Relaxed crystal structures

LaYFeVO6 (P21), relaxed in r2SCAN+U:
{"group": "P2_1", "cell": {"a": 5.391, "b": 5.561, "c": 7.857, "beta": 90.1}, "sites": [["La", "2a", 0.7404, 0.048, 0.0003], ["Y", "2a", 0.7635, 0.938, 0.5004], ["Fe", "2a", 0.7471, 0.4994, 0.7416], ["V", "2a", 0.2536, 0.0009, 0.7421], ["O", "2a", 0.8266, 0.4843, 0.9968], ["O", "2a", 0.6381, 0.5432, 0.5019], ["O", "2a", 0.4442, 0.2977, 0.7878], ["O", "2a", 0.0511, 0.7074, 0.6893], ["O", "2a", 0.4519, 0.3048, 0.2126], ["O", "2a", 0.0461, 0.7027, 0.3105]]}

FeV(BO3)2 (P2/c), relaxed in r2SCAN+U:
{"group": "P2/c", "cell": {"a": 5.533, "b": 4.629, "c": 7.221, "beta": 103.27}, "sites": [["Fe", "2a", 0, 0, 0], ["V", "2b", 0.5, 0.5, 0], ["B", "2f", 0.5, -0.0012, 0.25], ["B", "2e", 0, 0.4985, 0.25], ["O", "2f", 0.5, 0.2965, 0.25], ["O", "2e", 0, 0.2013, 0.25], ["O", "4g", 0.6477, 0.85, 0.3989], ["O", "4g", 0.1492, 0.3529, 0.8984]]}
